Relaxed structures: I4/mcm Nb5Si3(101) on Imm2 Cu2SnTe3(121)

1 cell of Nb5Si3(101) on 1 of Cu2SnTe3(121), with [11-1] along [10-1]; the film is strained by +0.9% and −3.6% in the plane and +1.1% along its normal. The learned potential PET-MAD placed the film on the substrate, for up to three pairs of terminations. DFT then relaxed up to 6 Å on each side of the interface, with the rest of the substrate held and the rest of the film rigid, and the same atoms of each slab alone.

The interface (8 Cu, 30 Nb, 18 Si, 4 Sn and 12 Te atoms), relaxed in r2SCAN+rVV10:
72
Lattice="7.4419 0 0 1.179 7.3609 0 0 0 38.4" pbc="T T F"
Te 1.252 3.484 6.804
Te 4.722 5.601 7.851
Cu 1.919 1.595 8.335
Cu 3.362 3.556 8.273
Sn 7.313 5.026 8.635
Te 7.372 0.136 8.957
Cu 3.55 6.914 9.762
Te 3.842 1.755 10.055
Cu 6.296 1.415 10.844
Te 7.188 3.768 11.216
Sn 2.49 3.436 11.833
Te 3.724 5.897 12.151
Te 6.338 0.06 12.996
Cu 6.079 5.315 12.954
Cu 2.427 7.163 13.971
Te 2.339 2.12 14.284
Sn 5.235 1.455 15.174
Te 5.991 4.193 15.28
Cu 1.08 3.885 15.703
Te 2.534 5.951 16.296
Cu 4.447 4.252 17.516
Te 3.409 1.712 17.607
Sn 7.56 7.16 17.572
Te 7.843 3.132 18.18
Nb 3.911 6.561 18.797
Nb 5.529 2.248 19.454
Nb 0.886 0.985 19.891
Nb 2.885 3.538 19.926
Si 5.265 4.736 19.94
Si 1.675 5.835 19.963
Nb 6.745 6.868 20.34
Si 3.538 1.098 20.693
Nb 7.573 3.935 20.916
Nb 3.774 6.19 21.651
Si 6.634 1.619 21.936
Nb 4.625 3.25 22.213
Nb 1.735 1.751 22.344
Si 6.095 5.431 22.416
Nb 1.084 6.551 22.587
Si 2.294 4.274 22.742
Nb 4.512 0.542 23.223
Nb 7.366 3.73 23.874
Si 3.277 7.336 24.266
Nb 4.534 5.094 24.53
Nb 2.64 2.509 24.673
Si 6.951 6.189 24.674
Nb 7.233 1.046 24.817
Si 5.231 2.644 25.066
Nb 1.851 5.391 25.463
Nb 4.303 0.37 26.165
Si 0.921 3.12 26.563
Nb 6.362 4.717 26.797
Si 7.841 6.941 26.924
Nb 3.518 3.266 26.96
Nb 1.633 0.672 27.093
Si 4.053 5.797 27.333
Nb 6.213 2.02 27.717
Nb 1.67 5.259 28.435
Si 3.817 1.452 28.814
Nb 6.287 6.598 28.996
Si 0.095 0.351 29.208
Nb 4.402 4.022 29.25
Nb 1.534 2.567 29.351
Si 6.952 4.141 29.544
Nb 3.612 6.85 30.08
Nb 5.979 1.914 30.652
Si 2.645 4.573 31.106
Nb 8.041 6.126 31.146
Nb 3.3 2.07 31.433
Si 0.858 1.017 31.5
Nb 5.313 4.713 31.533
Si 5.787 7.228 31.631

The strained slab of I4/mcm Nb5Si3(101) alone (30 Nb and 18 Si atoms), relaxed in r2SCAN+rVV10:
48
Lattice="7.4419 0 0 1.179 7.3609 0 0 0 25.92" pbc="T T F"
Nb 3.873 6.579 6.603
Nb 5.617 2.251 7.186
Si 1.539 5.878 7.422
Nb 0.705 1.065 7.617
Si 5.254 4.739 7.564
Nb 2.857 3.653 7.716
Nb 6.686 6.934 8.038
Si 3.443 1.17 8.163
Nb 7.544 3.946 8.578
Nb 3.716 6.263 9.25
Si 6.6 1.661 9.662
Nb 4.593 3.29 9.867
Nb 1.714 1.78 9.983
Si 6.038 5.465 10.058
Nb 8.449 6.568 10.244
Si 2.255 4.317 10.414
Nb 4.452 0.576 10.847
Nb 7.314 3.772 11.537
Si 2.051 0.021 11.928
Nb 4.476 5.136 12.178
Nb 2.582 2.551 12.322
Si 6.893 6.231 12.322
Nb 7.175 1.088 12.466
Si 5.173 2.686 12.714
Nb 1.792 5.433 13.112
Nb 4.244 0.412 13.813
Si 0.862 3.163 14.211
Nb 6.304 4.759 14.445
Nb 3.46 3.308 14.609
Si 7.782 6.983 14.572
Nb 1.575 0.714 14.741
Si 3.995 5.84 14.981
Nb 6.155 2.062 15.365
Nb 1.612 5.301 16.083
Si 3.759 1.494 16.463
Nb 6.229 6.641 16.644
Si 7.479 0.393 16.857
Nb 4.344 4.065 16.898
Nb 1.476 2.609 17
Si 6.894 4.183 17.192
Nb 3.554 6.892 17.729
Nb 5.92 1.956 18.301
Si 2.587 4.615 18.754
Nb 7.983 6.168 18.795
Si 0.799 1.059 19.148
Nb 3.242 2.112 19.081
Nb 5.255 4.755 19.181
Si 5.728 7.27 19.279

The interface (8 Cu, 30 Nb, 18 Si, 4 Sn and 12 Te atoms), relaxed in r2SCAN+rVV10:
72
Lattice="7.4419 0 0 1.179 7.3609 0 0 0 38.4" pbc="T T F"
Te 1.252 3.484 6.673
Te 4.722 5.601 7.721
Cu 3.362 3.556 8.142
Cu 1.919 1.595 8.204
Sn 7.313 5.026 8.505
Te 7.372 0.136 8.827
Cu 3.55 6.914 9.631
Te 3.842 1.755 9.925
Cu 6.296 1.415 10.713
Te 7.188 3.768 11.085
Sn 2.49 3.436 11.702
Te 3.724 5.897 12.021
Cu 6.079 5.315 12.824
Te 6.297 0.069 12.875
Cu 2.377 7.134 13.798
Te 2.264 2.073 14.164
Sn 5.038 1.534 14.892
Te 6.084 4.145 15.163
Cu 1.093 3.722 15.839
Te 2.697 5.76 15.971
Cu 4.706 4.945 17.333
Te 4.6 0.28 17.637
Te 0.939 1.713 17.557
Sn 8.098 5.415 17.904
Nb 3.2 6.8 18.88
Nb 6.696 0.681 19.583
Si 3.549 4.269 19.561
Nb 5.891 5.494 19.708
Si 7.063 3.202 19.843
Nb 2.036 2.186 20.094
Si 3.912 0.507 20.44
Nb 1.236 5.119 20.655
Nb 4.935 2.755 21.274
Si 0.969 0.065 21.575
Nb 4.098 5.753 21.905
Nb 7.006 7.254 22.005
Si 2.649 3.575 22.167
Nb 7.662 2.443 22.335
Si 6.435 4.711 22.425
Nb 3.052 1.105 22.953
Nb 1.369 5.277 23.581
Si 5.463 1.651 23.968
Nb 4.227 3.896 24.229
Si 1.799 2.836 24.405
Nb 6.105 6.483 24.35
Nb 0.329 0.591 24.527
Si 3.51 6.354 24.775
Nb 6.89 3.607 25.173
Nb 3.259 1.267 25.875
Si 7.82 5.878 26.273
Nb 2.38 4.282 26.521
Si 0.917 2.064 26.664
Nb 5.227 5.746 26.665
Nb 5.933 0.976 26.794
Si 4.692 3.213 27.06
Nb 2.526 6.974 27.419
Nb 7.081 3.751 28.135
Si 3.744 0.182 28.525
Nb 2.49 2.423 28.72
Si 7.493 1.298 28.896
Nb 4.343 4.982 29.005
Nb 7.241 6.465 29.047
Si 1.781 4.84 29.322
Nb 5.177 2.114 29.777
Nb 2.722 7.109 30.367
Si 6.082 4.37 30.85
Nb 0.715 2.827 30.892
Nb 5.508 6.861 31.145
Si 6.687 0.625 31.311
Si 3.01 1.724 31.321
Nb 3.306 4.281 31.341
Nb 8.264 5.486 31.74

The strained slab of I4/mcm Nb5Si3(101) alone (30 Nb and 18 Si atoms), relaxed in r2SCAN+rVV10:
48
Lattice="7.4419 0 0 1.179 7.3609 0 0 0 25.6" pbc="T T F"
Nb 2.997 6.725 6.553
Nb 6.807 0.569 6.954
Si 7.067 3.129 6.965
Si 3.41 4.224 6.963
Nb 5.749 5.388 7.089
Nb 1.916 2.067 7.423
Si 3.982 0.498 7.484
Nb 1.111 5.09 7.93
Nb 4.917 2.745 8.493
Si 2.038 7.352 9.033
Nb 4.046 5.748 9.216
Nb 6.91 7.235 9.274
Si 2.617 3.562 9.393
Nb 7.627 2.446 9.594
Si 6.366 4.692 9.741
Nb 3.019 1.102 10.179
Nb 1.31 5.234 10.873
Si 5.423 1.633 11.241
Nb 4.183 3.869 11.494
Nb 6.066 6.467 11.639
Si 1.764 2.794 11.673
Nb 0.286 0.559 11.804
Si 3.467 6.322 12.052
Nb 6.848 3.574 12.45
Nb 3.217 1.234 13.151
Si 7.778 5.845 13.549
Nb 2.338 4.249 13.797
Si 0.874 2.031 13.94
Nb 5.185 5.713 13.941
Nb 5.891 0.944 14.07
Si 4.65 3.18 14.336
Nb 2.484 6.941 14.695
Nb 7.039 3.718 15.412
Si 3.701 0.149 15.801
Nb 2.448 2.39 15.996
Si 7.451 1.265 16.173
Nb 4.301 4.949 16.281
Nb 7.199 6.433 16.323
Si 1.738 4.807 16.598
Nb 5.135 2.081 17.054
Nb 2.679 7.076 17.643
Si 6.04 4.337 18.126
Nb 0.672 2.794 18.169
Nb 5.466 6.828 18.421
Si 6.644 0.593 18.587
Si 2.967 1.692 18.597
Nb 3.263 4.248 18.618
Nb 8.221 5.453 19.016

The interface (8 Cu, 30 Nb, 18 Si, 4 Sn and 12 Te atoms), relaxed in r2SCAN+rVV10:
72
Lattice="7.4419 0 0 1.179 7.3609 0 0 0 40.32" pbc="T T F"
Te 1.252 3.484 7.447
Te 4.722 5.601 8.494
Cu 3.362 3.556 8.916
Cu 1.919 1.595 8.978
Sn 7.313 5.026 9.278
Te 7.372 0.136 9.601
Cu 3.55 6.914 10.405
Te 3.842 1.755 10.699
Cu 6.296 1.415 11.487
Te 7.188 3.768 11.859
Sn 2.49 3.436 12.476
Te 3.724 5.897 12.794
Te 6.261 0.099 13.636
Cu 6.079 5.315 13.597
Cu 2.311 7.023 14.583
Te 2.316 1.94 14.924
Sn 5.135 1.432 15.826
Te 5.973 4.147 15.851
Cu 1.073 3.726 16.229
Te 2.438 5.779 16.815
Sn 7.58 6.95 17.925
Cu 6.043 4.798 18.407
Te 7.736 2.725 18.566
Te 3.35 0.969 18.665
Nb 0.617 0.623 20.249
Nb 2.561 3.266 20.247
Si 4.84 4.451 20.374
Si 1.329 5.509 20.46
Nb 6.373 6.624 20.494
Si 3.298 0.946 21.182
Nb 7.209 3.624 21.222
Nb 3.407 6.007 21.913
Si 6.263 1.346 22.179
Nb 1.352 1.497 22.636
Nb 4.287 2.999 22.564
Si 5.739 5.208 22.651
Nb 8.128 6.296 22.898
Si 1.945 4.045 23.002
Nb 4.172 0.284 23.531
Nb 7.014 3.499 24.128
Si 2.929 7.096 24.573
Nb 4.168 4.848 24.799
Nb 2.288 2.277 24.937
Si 6.586 5.913 24.991
Nb 6.879 0.799 25.114
Si 4.884 2.398 25.362
Nb 1.504 5.145 25.76
Nb 3.955 0.124 26.462
Si 0.574 2.874 26.86
Nb 6.014 4.47 27.108
Nb 3.167 3.006 27.252
Si 7.477 6.688 27.251
Nb 1.274 0.42 27.394
Si 3.706 5.546 27.642
Nb 5.879 1.782 28.007
Nb 1.315 4.993 28.719
Si 3.501 1.23 29.12
Nb 5.923 6.348 29.34
Si 7.16 0.094 29.489
Nb 4.064 3.771 29.552
Nb 1.167 2.274 29.656
Si 6.621 3.913 29.918
Nb 3.225 6.658 30.316
Nb 5.666 1.626 30.966
Si 2.338 4.35 31.375
Nb 7.738 5.969 31.514
Nb 2.926 1.869 31.786
Nb 5.037 4.513 31.93
Si 0.496 0.842 31.999
Si 5.435 7.042 32.155
Nb 7.598 3.334 32.346
Nb 3.06 6.342 32.934

The strained slab of I4/mcm Nb5Si3(101) alone (30 Nb and 18 Si atoms), relaxed in r2SCAN+rVV10:
48
Lattice="7.4419 0 0 1.179 7.3609 0 0 0 25.92" pbc="T T F"
Si 1.183 5.529 6.598
Nb 0.465 0.694 6.697
Nb 2.501 3.32 6.749
Si 4.926 4.354 6.729
Nb 6.353 6.598 7.087
Si 3.133 0.837 7.212
Nb 7.231 3.499 7.628
Nb 3.356 5.903 8.138
Si 6.282 1.249 8.729
Nb 4.238 2.837 8.866
Nb 1.383 1.368 9.006
Si 5.679 5.059 9.013
Nb 8.114 6.15 9.233
Si 1.959 3.928 9.409
Nb 4.108 0.157 9.826
Nb 7 3.386 10.524
Si 2.905 6.965 10.939
Nb 4.146 4.72 11.124
Nb 2.269 2.148 11.298
Si 6.554 5.821 11.33
Nb 6.864 0.682 11.479
Si 4.86 2.282 11.715
Nb 1.479 5.029 12.112
Nb 3.931 0.009 12.814
Si 0.549 2.759 13.212
Nb 5.989 4.355 13.46
Nb 3.142 2.89 13.604
Si 7.453 6.572 13.603
Nb 1.25 0.305 13.747
Si 3.682 5.43 13.995
Nb 5.855 1.666 14.359
Nb 1.291 4.878 15.071
Si 3.476 1.114 15.473
Nb 5.899 6.232 15.693
Si 8.315 7.339 15.842
Nb 4.04 3.655 15.905
Nb 1.142 2.158 16.008
Si 6.597 3.797 16.27
Nb 3.2 6.542 16.668
Nb 5.642 1.51 17.318
Si 2.314 4.234 17.727
Nb 7.714 5.853 17.866
Nb 2.902 1.753 18.139
Nb 5.013 4.397 18.282
Si 0.472 0.726 18.352
Si 5.411 6.926 18.507
Nb 7.574 3.218 18.699
Nb 3.036 6.226 19.286
